Relaxed structures from a DFT study of the Σ41 (910)[001] symmetric tilt grain boundary in fcc Cu

They can include metastable forms and reference structures, such as a clean host or a free molecule. Learned potentials proposed many of the starting structures, and made any amorphous part.

One form of the boundary (Cu134), relaxed in r2SCAN:
134
Lattice="3.5757 0 0 0 16.1895 0 0 0 26.7097" pbc="T T T"
Cu 1.788 15.458 0.093
Cu 0 13.778 0.229
Cu 1.788 12.031 0.352
Cu 0 10.203 0.507
Cu 1.788 8.318 0.714
Cu 0 6.414 0.977
Cu 1.788 4.547 1.289
Cu 0 2.776 1.59
Cu 1.788 1.117 1.835
Cu 0 15.659 2.002
Cu 0 12.199 2.139
Cu 1.788 13.952 2.086
Cu 1.788 10.402 2.21
Cu 0 8.534 2.362
Cu 1.788 6.647 2.614
Cu 0 4.75 2.979
Cu 1.788 2.98 3.477
Cu 0 1.377 3.82
Cu 1.788 12.307 3.94
Cu 0 14.078 3.927
Cu 1.788 15.847 3.897
Cu 1.788 8.758 4.006
Cu 0 10.54 3.958
Cu 0 6.849 4.226
Cu 1.788 5.043 4.58
Cu 1.788 1.594 5.74
Cu 0 3.45 5.74
Cu 1.788 7.125 5.74
Cu 0 8.846 5.74
Cu 1.788 10.59 5.74
Cu 0 12.346 5.74
Cu 1.788 14.123 5.74
Cu 0 15.928 5.74
Cu 1.788 5.043 6.9
Cu 0 6.849 7.254
Cu 1.788 8.758 7.475
Cu 0 10.54 7.522
Cu 1.788 12.307 7.541
Cu 0 14.078 7.554
Cu 1.788 15.847 7.584
Cu 0 1.377 7.661
Cu 1.788 2.98 8.004
Cu 0 4.75 8.502
Cu 1.788 6.647 8.867
Cu 0 8.534 9.118
Cu 1.788 10.402 9.271
Cu 0 12.199 9.342
Cu 1.788 13.952 9.395
Cu 0 15.659 9.478
Cu 1.788 1.117 9.646
Cu 0 2.776 9.89
Cu 1.788 4.547 10.191
Cu 0 6.414 10.504
Cu 1.788 8.318 10.767
Cu 0 10.203 10.974
Cu 1.788 12.031 11.129
Cu 0 13.778 11.252
Cu 1.788 15.458 11.387
Cu 0 0.92 11.554
Cu 1.788 2.598 11.735
Cu 0 4.353 11.939
Cu 1.788 6.195 12.171
Cu 0 8.095 12.418
Cu 1.788 9.995 12.665
Cu 0 11.837 12.896
Cu 1.788 13.591 13.1
Cu 0 15.27 13.282
Cu 1.788 0.732 13.448
Cu 0 2.412 13.584
Cu 1.788 4.158 13.707
Cu 0 5.986 13.862
Cu 1.788 7.872 14.069
Cu 0 9.775 14.332
Cu 1.788 11.643 14.644
Cu 0 13.413 14.945
Cu 1.788 15.072 15.19
Cu 0 0.531 15.357
Cu 1.788 2.237 15.44
Cu 0 3.991 15.494
Cu 1.788 5.787 15.564
Cu 0 7.655 15.717
Cu 1.788 9.543 15.968
Cu 0 11.439 16.334
Cu 1.788 13.21 16.832
Cu 0 14.813 17.174
Cu 1.788 0.342 17.252
Cu 0 2.112 17.282
Cu 1.788 3.882 17.294
Cu 0 5.65 17.313
Cu 1.788 7.432 17.361
Cu 0 9.34 17.581
Cu 1.788 11.146 17.935
Cu 0 0.261 19.095
Cu 1.788 2.066 19.095
Cu 0 3.844 19.095
Cu 1.788 5.6 19.095
Cu 0 7.344 19.095
Cu 1.788 9.065 19.095
Cu 0 12.739 19.095
Cu 1.788 14.595 19.095
Cu 1.788 11.146 20.255
Cu 0 9.34 20.609
Cu 1.788 7.432 20.829
Cu 1.788 0.342 20.939
Cu 0 2.112 20.909
Cu 1.788 3.882 20.896
Cu 0 5.65 20.877
Cu 0 14.813 21.016
Cu 1.788 13.21 21.358
Cu 0 11.439 21.856
Cu 1.788 9.543 22.222
Cu 0 7.655 22.473
Cu 1.788 5.787 22.626
Cu 1.788 2.237 22.75
Cu 0 3.991 22.697
Cu 0 0.531 22.833
Cu 1.788 15.072 23.001
Cu 0 13.413 23.245
Cu 1.788 11.643 23.546
Cu 0 9.775 23.859
Cu 1.788 7.872 24.121
Cu 0 5.986 24.329
Cu 1.788 4.158 24.484
Cu 0 2.412 24.607
Cu 1.788 0.732 24.742
Cu 0 15.27 24.909
Cu 1.788 13.591 25.09
Cu 0 11.837 25.294
Cu 1.788 9.995 25.526
Cu 0 8.095 25.773
Cu 1.788 6.195 26.019
Cu 0 4.353 26.251
Cu 1.788 2.598 26.455
Cu 0 0.92 26.637

One form of the boundary (Cu132), relaxed in r2SCAN:
132
Lattice="3.5757 0 0 0 16.1895 0 0 0 26.4303" pbc="T T T"
Cu 1.788 9.034 0.149
Cu 0 7.37 0.325
Cu 1.788 5.668 0.471
Cu 0 3.896 0.617
Cu 1.788 2.063 0.784
Cu 0 0.203 0.974
Cu 1.788 14.515 1.204
Cu 0 12.67 1.505
Cu 1.788 10.916 1.801
Cu 0 9.255 2.046
Cu 1.788 7.585 2.207
Cu 0 5.859 2.296
Cu 1.788 4.078 2.369
Cu 0 2.235 2.487
Cu 1.788 0.375 2.673
Cu 0 14.745 2.875
Cu 1.788 12.893 3.211
Cu 0 11.134 3.7
Cu 1.788 9.51 4.003
Cu 0 4.21 4.131
Cu 1.788 5.996 4.113
Cu 0 7.777 4.08
Cu 1.788 2.414 4.168
Cu 0 0.52 4.344
Cu 1.788 14.907 4.649
Cu 0 13.233 4.786
Cu 1.788 0.752 5.906
Cu 0 2.491 5.906
Cu 1.788 4.258 5.906
Cu 0 6.047 5.906
Cu 1.788 7.859 5.906
Cu 0 9.724 5.906
Cu 1.788 11.625 5.906
Cu 0 13.233 7.025
Cu 1.788 14.907 7.162
Cu 0 0.52 7.467
Cu 1.788 2.414 7.643
Cu 0 4.21 7.68
Cu 1.788 5.996 7.698
Cu 0 7.777 7.731
Cu 1.788 9.51 7.808
Cu 0 11.134 8.111
Cu 1.788 12.893 8.6
Cu 0 14.745 8.936
Cu 1.788 0.375 9.138
Cu 0 2.235 9.324
Cu 1.788 4.078 9.442
Cu 0 5.859 9.515
Cu 1.788 7.585 9.604
Cu 0 9.255 9.765
Cu 1.788 10.916 10.01
Cu 0 12.67 10.306
Cu 1.788 14.515 10.607
Cu 0 0.203 10.837
Cu 1.788 2.063 11.027
Cu 0 3.896 11.194
Cu 1.788 5.668 11.34
Cu 0 7.37 11.486
Cu 1.788 9.034 11.662
Cu 0 10.723 11.859
Cu 1.788 12.479 12.067
Cu 0 14.31 12.29
Cu 1.788 0 12.513
Cu 0 1.88 12.737
Cu 1.788 3.71 12.959
Cu 0 5.467 13.167
Cu 1.788 7.155 13.364
Cu 0 8.819 13.54
Cu 1.788 10.521 13.686
Cu 0 12.294 13.832
Cu 1.788 14.126 14
Cu 0 15.987 14.189
Cu 1.788 1.674 14.419
Cu 0 3.519 14.72
Cu 1.788 5.273 15.016
Cu 0 6.934 15.261
Cu 1.788 8.604 15.423
Cu 0 10.33 15.512
Cu 1.788 12.112 15.584
Cu 0 13.954 15.702
Cu 1.788 15.814 15.888
Cu 0 1.444 16.09
Cu 1.788 3.296 16.426
Cu 0 5.055 16.916
Cu 1.788 6.679 17.218
Cu 0 8.413 17.295
Cu 1.788 10.194 17.328
Cu 0 11.98 17.347
Cu 1.788 13.776 17.383
Cu 0 15.669 17.559
Cu 1.788 1.282 17.864
Cu 0 2.956 18.001
Cu 1.788 4.564 19.121
Cu 0 6.466 19.121
Cu 1.788 8.331 19.121
Cu 0 10.143 19.121
Cu 1.788 11.931 19.121
Cu 0 13.698 19.121
Cu 1.788 15.438 19.121
Cu 0 2.956 20.24
Cu 1.788 1.282 20.377
Cu 0 15.669 20.682
Cu 0 8.413 20.946
Cu 1.788 10.194 20.914
Cu 0 11.98 20.895
Cu 1.788 13.776 20.859
Cu 1.788 6.679 21.023
Cu 0 5.055 21.326
Cu 1.788 3.296 21.815
Cu 0 1.444 22.152
Cu 1.788 15.814 22.353
Cu 0 13.954 22.539
Cu 0 10.33 22.73
Cu 1.788 12.112 22.657
Cu 1.788 8.604 22.819
Cu 0 6.934 22.98
Cu 1.788 5.273 23.225
Cu 0 3.519 23.521
Cu 1.788 1.674 23.822
Cu 0 15.987 24.052
Cu 1.788 14.126 24.242
Cu 0 12.294 24.409
Cu 1.788 10.521 24.555
Cu 0 8.819 24.701
Cu 1.788 7.155 24.877
Cu 0 5.467 25.074
Cu 1.788 3.71 25.282
Cu 0 1.88 25.505
Cu 1.788 0 25.728
Cu 0 14.31 25.952
Cu 1.788 12.479 26.175
Cu 0 10.723 26.383

One form of the boundary (Cu128), relaxed in r2SCAN:
128
Lattice="3.5757 0 0 0 16.1895 0 0 0 25.6185" pbc="T T T"
Cu 0.894 7.955 0.08
Cu 2.682 6.254 0.228
Cu 0.894 4.537 0.416
Cu 2.682 2.765 0.629
Cu 0.894 0.931 0.875
Cu 2.682 15.259 1.14
Cu 0.894 13.425 1.385
Cu 2.682 11.653 1.599
Cu 0.894 9.936 1.787
Cu 2.682 8.235 1.934
Cu 0.894 6.515 2.057
Cu 2.682 4.746 2.195
Cu 0.894 2.924 2.367
Cu 2.682 1.064 2.59
Cu 0.894 15.382 2.878
Cu 2.682 13.573 3.186
Cu 0.894 11.874 3.458
Cu 2.682 10.205 3.666
Cu 0.894 8.486 3.783
Cu 0.894 4.946 3.924
Cu 2.682 6.731 3.856
Cu 2.682 3.098 4.05
Cu 0.894 1.224 4.266
Cu 2.682 15.533 4.588
Cu 0.894 13.75 5.063
Cu 2.682 12.155 5.458
Cu 0.894 6.869 5.639
Cu 2.682 8.656 5.611
Cu 0.894 10.435 5.556
Cu 0.894 3.295 5.697
Cu 2.682 5.086 5.661
Cu 2.682 1.39 5.892
Cu 0.894 15.768 6.238
Cu 0.894 1.645 7.412
Cu 2.682 3.373 7.412
Cu 0.894 5.137 7.412
Cu 2.682 6.917 7.412
Cu 0.894 8.716 7.412
Cu 2.682 10.532 7.412
Cu 0.894 12.38 7.412
Cu 2.682 14.209 7.412
Cu 0.894 15.768 8.585
Cu 2.682 1.39 8.931
Cu 0.894 3.295 9.127
Cu 2.682 5.086 9.163
Cu 0.894 6.869 9.185
Cu 2.682 8.656 9.213
Cu 0.894 10.435 9.267
Cu 2.682 12.155 9.366
Cu 0.894 13.75 9.761
Cu 2.682 15.533 10.235
Cu 0.894 1.224 10.558
Cu 2.682 3.098 10.774
Cu 0.894 4.946 10.9
Cu 2.682 6.731 10.968
Cu 0.894 8.486 11.041
Cu 2.682 10.205 11.157
Cu 0.894 11.874 11.365
Cu 2.682 13.573 11.637
Cu 0.894 15.382 11.946
Cu 2.682 1.064 12.234
Cu 0.894 2.924 12.457
Cu 2.682 4.746 12.629
Cu 0.894 6.515 12.767
Cu 2.682 8.235 12.889
Cu 0.894 9.936 13.037
Cu 2.682 11.653 13.225
Cu 0.894 13.425 13.438
Cu 2.682 15.259 13.684
Cu 0.894 0.931 13.949
Cu 2.682 2.765 14.195
Cu 0.894 4.537 14.408
Cu 2.682 6.254 14.596
Cu 0.894 7.955 14.744
Cu 2.682 9.674 14.866
Cu 0.894 11.443 15.004
Cu 2.682 13.265 15.176
Cu 0.894 15.126 15.399
Cu 2.682 0.807 15.687
Cu 0.894 2.616 15.996
Cu 2.682 4.316 16.268
Cu 0.894 5.985 16.476
Cu 2.682 7.703 16.592
Cu 0.894 9.458 16.665
Cu 2.682 11.243 16.733
Cu 0.894 13.091 16.859
Cu 2.682 14.965 17.075
Cu 0.894 0.657 17.398
Cu 2.682 2.439 17.872
Cu 0.894 4.035 18.267
Cu 2.682 5.754 18.366
Cu 0.894 7.534 18.42
Cu 2.682 9.32 18.448
Cu 0.894 11.103 18.47
Cu 2.682 12.895 18.506
Cu 0.894 14.799 18.702
Cu 2.682 0.422 19.048
Cu 0.894 1.981 20.221
Cu 2.682 3.809 20.221
Cu 0.894 5.658 20.221
Cu 2.682 7.474 20.221
Cu 0.894 9.272 20.221
Cu 2.682 11.053 20.221
Cu 0.894 12.816 20.221
Cu 2.682 14.545 20.221
Cu 2.682 0.422 21.395
Cu 0.894 14.799 21.741
Cu 2.682 12.895 21.936
Cu 0.894 7.534 22.022
Cu 2.682 9.32 21.994
Cu 0.894 11.103 21.972
Cu 2.682 5.754 22.077
Cu 0.894 4.035 22.175
Cu 2.682 2.439 22.57
Cu 0.894 0.657 23.045
Cu 2.682 14.965 23.367
Cu 0.894 13.091 23.583
Cu 2.682 11.243 23.709
Cu 0.894 9.458 23.777
Cu 2.682 7.703 23.85
Cu 0.894 5.985 23.967
Cu 2.682 4.316 24.175
Cu 0.894 2.616 24.447
Cu 2.682 0.807 24.755
Cu 0.894 15.126 25.043
Cu 2.682 13.265 25.266
Cu 0.894 11.443 25.438
Cu 2.682 9.674 25.576

The cleaved cell (Cu134), relaxed in r2SCAN:
134
Lattice="3.5757 0 0 0 16.1895 0 0 0 39.7097" pbc="T T F"
Cu 1.788 7.182 6.832
Cu 0 8.895 7.012
Cu 1.788 10.635 7.179
Cu 0 12.389 7.338
Cu 1.788 14.158 7.492
Cu 0 15.939 7.655
Cu 1.788 1.536 7.835
Cu 0 3.319 8.037
Cu 1.788 5.091 8.216
Cu 0 6.839 8.441
Cu 1.788 8.678 8.726
Cu 0 10.466 8.916
Cu 1.788 12.235 9.072
Cu 0 14.002 9.221
Cu 1.788 15.768 9.377
Cu 0 1.348 9.552
Cu 1.788 3.122 9.751
Cu 0 4.89 9.979
Cu 1.788 6.67 10.23
Cu 0 8.467 10.469
Cu 1.788 10.276 10.679
Cu 0 12.069 10.862
Cu 1.788 13.839 11.019
Cu 0 15.593 11.175
Cu 1.788 1.15 11.347
Cu 0 2.895 11.541
Cu 1.788 4.657 11.755
Cu 0 6.449 11.982
Cu 1.788 8.274 12.213
Cu 0 10.1 12.435
Cu 1.788 11.905 12.635
Cu 0 13.68 12.818
Cu 1.788 15.42 12.988
Cu 0 0.948 13.16
Cu 1.788 2.671 13.338
Cu 0 4.429 13.521
Cu 1.788 6.234 13.716
Cu 0 8.075 13.927
Cu 1.788 9.93 14.165
Cu 0 11.759 14.404
Cu 1.788 13.533 14.624
Cu 0 15.251 14.823
Cu 1.788 0.748 15.005
Cu 0 2.449 15.155
Cu 1.788 4.206 15.283
Cu 0 6.02 15.431
Cu 1.788 7.875 15.617
Cu 0 9.749 15.855
Cu 1.788 11.609 16.155
Cu 0 13.394 16.456
Cu 1.788 15.067 16.707
Cu 0 0.536 16.893
Cu 1.788 2.255 16.99
Cu 0 4.016 17.057
Cu 1.788 5.814 17.135
Cu 0 7.674 17.278
Cu 1.788 9.55 17.506
Cu 0 11.443 17.852
Cu 1.788 13.223 18.352
Cu 0 14.821 18.699
Cu 1.788 0.348 18.782
Cu 0 2.119 18.822
Cu 1.788 3.897 18.845
Cu 0 5.672 18.873
Cu 1.788 7.461 18.92
Cu 0 9.372 19.126
Cu 1.788 11.17 19.46
Cu 0 12.764 20.538
Cu 0 0.269 20.63
Cu 1.788 2.073 20.632
Cu 0 3.855 20.633
Cu 1.788 5.622 20.636
Cu 0 7.379 20.634
Cu 1.788 9.108 20.634
Cu 1.788 14.61 20.63
Cu 1.788 11.202 21.782
Cu 0 9.384 22.14
Cu 0 2.117 22.444
Cu 1.788 3.894 22.424
Cu 0 5.671 22.402
Cu 1.788 7.465 22.354
Cu 1.788 0.348 22.48
Cu 0 14.823 22.559
Cu 1.788 13.233 22.929
Cu 0 11.46 23.398
Cu 1.788 9.568 23.743
Cu 0 7.679 23.986
Cu 1.788 5.811 24.135
Cu 0 4.012 24.211
Cu 1.788 2.253 24.278
Cu 0 0.54 24.375
Cu 1.788 15.081 24.558
Cu 0 13.411 24.801
Cu 1.788 11.631 25.094
Cu 0 9.771 25.386
Cu 1.788 7.885 25.63
Cu 0 6.016 25.834
Cu 1.788 4.195 25.987
Cu 0 2.444 26.12
Cu 1.788 0.749 26.271
Cu 0 15.259 26.45
Cu 1.788 13.549 26.639
Cu 0 11.779 26.843
Cu 1.788 9.951 27.073
Cu 0 8.093 27.304
Cu 1.788 6.241 27.533
Cu 0 4.423 27.75
Cu 1.788 2.666 27.947
Cu 0 0.952 28.128
Cu 1.788 15.43 28.297
Cu 0 13.691 28.455
Cu 1.788 11.924 28.619
Cu 0 10.127 28.801
Cu 1.788 8.301 29.014
Cu 0 6.467 29.252
Cu 1.788 4.666 29.507
Cu 0 2.903 29.752
Cu 1.788 1.159 29.954
Cu 0 15.595 30.115
Cu 1.788 13.839 30.261
Cu 0 12.073 30.409
Cu 1.788 10.297 30.569
Cu 0 8.512 30.753
Cu 1.788 6.712 30.974
Cu 0 4.861 31.285
Cu 1.788 3.109 31.526
Cu 0 1.338 31.684
Cu 1.788 15.754 31.851
Cu 0 13.985 31.999
Cu 1.788 12.22 32.143
Cu 0 10.46 32.298
Cu 1.788 8.704 32.477
Cu 0 6.955 32.672
Cu 1.788 5.233 32.878

The cleaved cell (Cu134), relaxed in r2SCAN:
134
Lattice="3.5757 0 0 0 16.1895 0 0 0 39.7097" pbc="T T F"
Cu 0 7.017 6.77
Cu 1.788 8.734 6.96
Cu 0 10.476 7.128
Cu 1.788 12.231 7.282
Cu 0 13.993 7.426
Cu 1.788 15.763 7.575
Cu 0 1.348 7.747
Cu 1.788 3.126 7.945
Cu 0 4.901 8.127
Cu 1.788 6.657 8.369
Cu 0 8.511 8.664
Cu 1.788 10.311 8.86
Cu 0 12.085 9.018
Cu 1.788 13.847 9.163
Cu 0 15.603 9.311
Cu 1.788 1.165 9.473
Cu 0 2.924 9.663
Cu 1.788 4.683 9.886
Cu 0 6.473 10.138
Cu 1.788 8.293 10.388
Cu 0 10.125 10.609
Cu 1.788 11.932 10.805
Cu 0 13.701 10.969
Cu 1.788 15.44 11.125
Cu 0 0.97 11.291
Cu 1.788 2.685 11.47
Cu 0 4.437 11.662
Cu 1.788 6.241 11.868
Cu 0 8.091 12.097
Cu 1.788 9.95 12.337
Cu 0 11.781 12.57
Cu 1.788 13.558 12.779
Cu 0 15.273 12.967
Cu 1.788 0.762 13.146
Cu 0 2.458 13.298
Cu 1.788 4.208 13.428
Cu 0 6.024 13.581
Cu 1.788 7.885 13.774
Cu 0 9.771 14.021
Cu 1.788 11.635 14.316
Cu 0 13.418 14.609
Cu 1.788 15.089 14.856
Cu 0 0.549 15.041
Cu 1.788 2.262 15.138
Cu 0 4.022 15.205
Cu 1.788 5.82 15.282
Cu 0 7.687 15.427
Cu 1.788 9.57 15.663
Cu 0 11.465 16.009
Cu 1.788 13.24 16.48
Cu 1.788 0.357 16.933
Cu 0 14.83 16.852
Cu 0 2.127 16.97
Cu 1.788 3.903 16.99
Cu 0 5.68 17.014
Cu 1.788 7.473 17.059
Cu 0 9.394 17.271
Cu 1.788 11.208 17.622
Cu 0 0.278 18.783
Cu 1.788 2.081 18.781
Cu 0 3.865 18.779
Cu 1.788 5.633 18.777
Cu 0 7.391 18.777
Cu 1.788 9.12 18.774
Cu 1.788 14.619 18.783
Cu 0 12.774 18.865
Cu 1.788 11.185 19.943
Cu 0 9.387 20.281
Cu 0 5.682 20.539
Cu 1.788 7.474 20.489
Cu 1.788 0.359 20.631
Cu 0 2.13 20.591
Cu 1.788 3.906 20.566
Cu 0 14.835 20.714
Cu 1.788 13.238 21.058
Cu 0 11.463 21.551
Cu 1.788 9.568 21.898
Cu 0 7.687 22.129
Cu 1.788 5.827 22.275
Cu 1.788 2.266 22.423
Cu 0 4.028 22.355
Cu 0 0.549 22.524
Cu 1.788 15.081 22.708
Cu 0 13.409 22.956
Cu 1.788 11.627 23.251
Cu 0 9.77 23.544
Cu 1.788 7.895 23.785
Cu 0 6.036 23.978
Cu 1.788 4.219 24.128
Cu 0 2.463 24.261
Cu 1.788 0.76 24.411
Cu 0 15.264 24.593
Cu 1.788 13.544 24.788
Cu 0 11.774 25.002
Cu 1.788 9.952 25.238
Cu 0 8.103 25.468
Cu 1.788 6.258 25.682
Cu 0 4.444 25.887
Cu 1.788 2.683 26.078
Cu 0 0.959 26.257
Cu 1.788 15.427 26.425
Cu 0 13.688 26.594
Cu 1.788 11.92 26.778
Cu 0 10.122 26.972
Cu 1.788 8.3 27.187
Cu 0 6.483 27.406
Cu 1.788 4.683 27.637
Cu 0 2.907 27.871
Cu 1.788 1.152 28.063
Cu 0 15.596 28.236
Cu 1.788 13.85 28.4
Cu 0 12.083 28.556
Cu 1.788 10.295 28.737
Cu 0 8.497 28.932
Cu 1.788 6.698 29.162
Cu 0 4.913 29.391
Cu 1.788 3.133 29.637
Cu 0 1.356 29.851
Cu 1.788 15.788 30.043
Cu 0 14.014 30.197
Cu 1.788 12.248 30.349
Cu 0 10.478 30.505
Cu 1.788 8.692 30.693
Cu 0 6.88 30.94
Cu 1.788 5.151 31.153
Cu 0 3.343 31.389
Cu 1.788 1.538 31.614
Cu 0 15.948 31.764
Cu 1.788 14.173 31.926
Cu 0 12.404 32.081
Cu 1.788 10.645 32.241
Cu 0 8.9 32.408
Cu 1.788 7.163 32.583
Cu 1.788 3.59 32.939
